Relaxed structures: Pm-3m TaIr3(100) on P63/mmc NiSb(10-10)

4 cells of TaIr3(100) on 3 of NiSb(10-10), with [010] along [1-210]; the film is strained by +0.7% and −1.5% in the plane and +0.5% along its normal. The learned potential PET-MAD placed the film on the substrate, for up to three pairs of terminations. DFT then relaxed up to 6 Å on each side of the interface, with the rest of the substrate held and the rest of the film rigid, and the same atoms of each slab alone.

The interface (36 Ir, 24 Ni, 24 Sb and 12 Ta atoms), relaxed in r2SCAN+rVV10:
96
Lattice="3.9148 0 0 0 15.3045 0 0 0 38.4" pbc="T T F"
Sb 0.001 1.274 7.283
Sb 0.001 6.376 7.283
Sb 0.001 11.477 7.283
Ni 1.956 0.03 8.443
Ni 1.958 2.518 8.442
Ni 1.956 5.131 8.443
Ni 1.958 7.62 8.442
Ni 1.956 10.233 8.443
Ni 1.958 12.722 8.442
Sb 3.914 3.825 9.366
Sb 3.914 8.927 9.366
Sb 3.914 14.028 9.366
Sb 1.957 1.275 10.642
Sb 1.957 6.377 10.642
Sb 1.957 11.478 10.642
Ni 0.001 2.559 11.716
Ni 3.914 5.094 11.716
Ni 0.001 7.66 11.716
Ni 3.914 10.195 11.716
Ni 0.001 12.762 11.716
Ni 3.914 15.297 11.716
Sb 1.957 3.826 12.836
Sb 1.957 8.928 12.836
Sb 1.957 14.029 12.836
Sb 0 1.275 13.966
Sb 0 6.377 13.966
Sb 0 11.478 13.966
Ni 1.958 10.196 15.002
Ni 1.958 12.761 15.002
Ni 1.958 2.547 15.125
Ni 1.958 5.104 15.124
Ni 1.958 0.022 15.152
Ni 1.958 7.629 15.152
Sb 0 8.936 16.131
Sb 0 14.02 16.131
Sb 0 3.826 16.172
Sb 1.959 11.477 17.215
Sb 1.958 1.082 17.595
Sb 1.958 6.568 17.593
Ni 0.001 10.187 18.281
Ni 0.001 12.767 18.28
Ni 0.001 2.488 18.354
Ni 0.001 5.163 18.356
Sb 1.958 3.826 19.223
Ni 0.002 0.206 19.504
Ni 0.002 7.444 19.506
Sb 1.959 9.363 19.515
Sb 1.959 13.587 19.516
Ta 0.002 1.956 21.432
Ta 0.002 5.687 21.43
Ir 1.959 0.041 21.488
Ir 1.959 7.602 21.488
Ir 1.959 11.473 21.496
Ta 0.002 9.552 21.572
Ta 0.002 13.394 21.571
Ir 1.959 3.821 21.675
Ir 0.002 0.02 23.389
Ir 1.959 1.894 23.45
Ir 1.959 5.749 23.45
Ir 0.002 7.622 23.389
Ir 1.959 9.557 23.417
Ir 0.002 11.474 23.426
Ir 1.959 13.39 23.417
Ir 0.002 3.821 23.491
Ta 0.002 1.911 25.425
Ir 1.959 3.821 25.421
Ta 0.002 5.732 25.425
Ir 1.959 7.653 25.393
Ta 0.002 9.552 25.427
Ir 1.959 11.474 25.39
Ta 0.002 13.395 25.427
Ir 1.959 15.294 25.393
Ir 1.959 1.909 27.341
Ir 0.002 3.821 27.335
Ir 1.959 5.735 27.341
Ir 0.002 7.647 27.335
Ir 1.959 9.561 27.341
Ir 0.002 11.473 27.335
Ir 1.959 13.387 27.341
Ir 0.002 15.299 27.335
Ir 1.958 3.82 29.315
Ir 1.958 7.646 29.315
Ir 1.958 11.473 29.315
Ir 1.958 15.299 29.315
Ta 0.003 1.909 29.354
Ta 0.003 5.736 29.354
Ta 0.003 9.562 29.354
Ta 0.003 13.388 29.354
Ir 0.004 3.823 31.147
Ir 0.004 7.65 31.147
Ir 0.004 11.476 31.147
Ir 0.004 15.302 31.147
Ir 1.963 1.906 31.156
Ir 1.963 5.732 31.156
Ir 1.963 9.559 31.156
Ir 1.963 13.385 31.156

The strained slab of Pm-3m TaIr3(100) alone (36 Ir and 12 Ta atoms), relaxed in r2SCAN+rVV10:
48
Lattice="3.9148 0 0 0 15.3045 0 0 0 23.04" pbc="T T F"
Ta 0.003 1.909 6.72
Ir 1.96 3.821 6.729
Ta 0.003 5.735 6.72
Ir 1.96 7.647 6.729
Ta 0.003 9.561 6.72
Ir 1.96 11.473 6.729
Ta 0.003 13.387 6.72
Ir 1.96 15.299 6.729
Ir 1.96 1.908 8.617
Ir 0.003 3.821 8.6
Ir 1.96 5.734 8.617
Ir 0.003 7.647 8.6
Ir 1.96 9.56 8.617
Ir 0.003 11.473 8.6
Ir 1.96 13.386 8.617
Ir 0.003 15.299 8.6
Ta 0.003 1.908 10.597
Ir 1.96 3.821 10.579
Ta 0.003 5.734 10.597
Ir 1.96 7.647 10.579
Ta 0.003 9.56 10.597
Ir 1.96 11.474 10.579
Ta 0.002 13.386 10.597
Ir 1.96 15.3 10.579
Ir 1.96 1.909 12.513
Ir 0.003 3.821 12.508
Ir 1.96 5.735 12.513
Ir 0.003 7.647 12.508
Ir 1.96 9.561 12.513
Ir 0.003 11.473 12.508
Ir 1.96 13.387 12.513
Ir 0.003 15.299 12.508
Ta 0.004 1.909 14.526
Ir 1.959 3.82 14.487
Ta 0.004 5.736 14.526
Ir 1.959 7.646 14.487
Ta 0.004 9.562 14.526
Ir 1.959 11.473 14.487
Ta 0.004 13.388 14.526
Ir 1.959 15.299 14.487
Ir 1.964 1.906 16.328
Ir 0.005 3.823 16.319
Ir 1.964 5.732 16.328
Ir 0.005 7.65 16.319
Ir 1.964 9.559 16.328
Ir 0.005 11.476 16.319
Ir 1.964 13.385 16.328
Ir 0.005 15.302 16.319

The interface (36 Ir, 24 Ni, 24 Sb and 12 Ta atoms), relaxed in r2SCAN+rVV10:
96
Lattice="3.9148 0 0 0 15.3045 0 0 0 38.4" pbc="T T F"
Sb 0.001 1.274 7.352
Sb 0.001 6.376 7.352
Sb 0.001 11.477 7.352
Ni 1.956 0.03 8.512
Ni 1.958 2.518 8.511
Ni 1.956 5.131 8.512
Ni 1.958 7.62 8.511
Ni 1.956 10.233 8.512
Ni 1.958 12.722 8.511
Sb 3.914 3.825 9.436
Sb 3.914 8.927 9.436
Sb 3.914 14.028 9.436
Sb 1.957 1.275 10.712
Sb 1.957 6.377 10.712
Sb 1.957 11.478 10.712
Ni 0.001 2.559 11.786
Ni 3.914 5.094 11.785
Ni 0.001 7.66 11.786
Ni 3.914 10.195 11.785
Ni 0.001 12.762 11.786
Ni 3.914 15.297 11.785
Sb 1.957 3.826 12.906
Sb 1.957 8.928 12.906
Sb 1.957 14.029 12.906
Sb 0 1.275 14.036
Sb 0 6.377 14.036
Sb 0 11.478 14.036
Ni 1.962 2.567 15.08
Ni 1.962 15.289 15.081
Ni 1.966 5.124 15.232
Ni 1.934 7.655 15.203
Ni 1.934 10.201 15.203
Ni 1.966 12.732 15.232
Sb 0.01 3.833 16.236
Sb 0.01 14.023 16.237
Sb 3.89 8.928 16.291
Sb 2.054 1.277 17.258
Sb 1.924 6.196 17.617
Sb 1.924 11.662 17.618
Ni 0.115 -0.001 18.348
Ni 0.115 2.554 18.349
Ni 3.85 7.553 18.468
Ni 3.85 10.305 18.468
Sb 1.857 8.928 19.215
Ni 0.167 5.228 19.457
Ni 0.168 12.632 19.456
Sb 2.093 3.354 19.583
Sb 2.093 14.507 19.584
Ir 0.169 3.216 21.398
Ir 2.142 5.194 21.411
Ir 0.184 7.021 21.399
Ir 0.184 10.841 21.4
Ir 2.142 12.667 21.411
Ir 0.169 14.645 21.398
Ir 2.136 1.278 21.456
Ir 2.17 8.931 21.624
Ir 0.181 1.279 23.302
Ta 2.134 3.221 23.271
Ir 0.183 5.113 23.317
Ta 2.142 7.011 23.305
Ta 2.142 10.851 23.305
Ir 0.183 12.749 23.317
Ta 2.134 14.641 23.271
Ir 0.201 8.931 23.377
Ir 2.139 1.278 25.276
Ir 0.183 3.191 25.275
Ir 2.141 5.096 25.302
Ir 0.187 7.009 25.307
Ir 2.148 8.931 25.317
Ir 0.187 10.853 25.307
Ir 2.141 12.766 25.302
Ir 0.183 14.671 25.275
Ir 0.184 1.279 27.239
Ta 2.142 3.192 27.195
Ir 0.184 5.105 27.239
Ta 2.142 7.018 27.195
Ir 0.184 8.931 27.239
Ta 2.142 10.844 27.195
Ir 0.184 12.757 27.239
Ta 2.142 14.67 27.195
Ir 2.144 1.275 29.202
Ir 0.187 3.192 29.206
Ir 2.144 5.101 29.202
Ir 0.187 7.018 29.206
Ir 2.144 8.928 29.202
Ir 0.187 10.844 29.206
Ir 2.144 12.754 29.202
Ir 0.187 14.67 29.206
Ir 0.186 1.275 31.096
Ta 2.148 3.19 31.097
Ir 0.186 5.102 31.096
Ta 2.148 7.016 31.097
Ir 0.186 8.928 31.096
Ta 2.148 10.843 31.097
Ir 0.186 12.754 31.096
Ta 2.148 14.669 31.097

The strained slab of Pm-3m TaIr3(100) alone (36 Ir and 12 Ta atoms), relaxed in r2SCAN+rVV10:
48
Lattice="3.9148 0 0 0 15.3045 0 0 0 23.04" pbc="T T F"
Ir 2.139 1.281 6.713
Ir 0.182 3.195 6.711
Ir 2.139 5.108 6.713
Ir 0.182 7.021 6.711
Ir 2.139 8.934 6.713
Ir 0.182 10.847 6.711
Ir 2.139 12.76 6.713
Ir 0.182 14.673 6.711
Ta 2.139 3.195 8.475
Ta 2.139 7.021 8.475
Ta 2.139 10.847 8.475
Ta 2.139 14.673 8.475
Ir 0.182 1.282 8.584
Ir 0.182 5.108 8.584
Ir 0.182 8.934 8.584
Ir 0.182 12.76 8.584
Ir 2.139 1.282 10.528
Ir 0.182 3.195 10.527
Ir 2.139 5.108 10.528
Ir 0.182 7.021 10.527
Ir 2.139 8.934 10.528
Ir 0.182 10.847 10.527
Ir 2.139 12.76 10.528
Ir 0.182 14.673 10.527
Ta 2.139 3.195 12.426
Ta 2.139 7.021 12.426
Ta 2.139 10.847 12.426
Ta 2.139 14.673 12.426
Ir 0.181 1.282 12.47
Ir 0.181 5.108 12.47
Ir 0.181 8.934 12.47
Ir 0.181 12.76 12.47
Ir 2.141 1.278 14.432
Ir 0.184 3.195 14.437
Ir 2.141 5.104 14.432
Ir 0.184 7.021 14.437
Ir 2.141 8.931 14.432
Ir 0.184 10.847 14.437
Ir 2.141 12.757 14.432
Ir 0.184 14.673 14.437
Ir 0.183 1.278 16.327
Ta 2.145 3.193 16.328
Ir 0.183 5.105 16.327
Ta 2.145 7.02 16.328
Ir 0.183 8.931 16.327
Ta 2.145 10.846 16.328
Ir 0.183 12.757 16.327
Ta 2.145 14.672 16.328
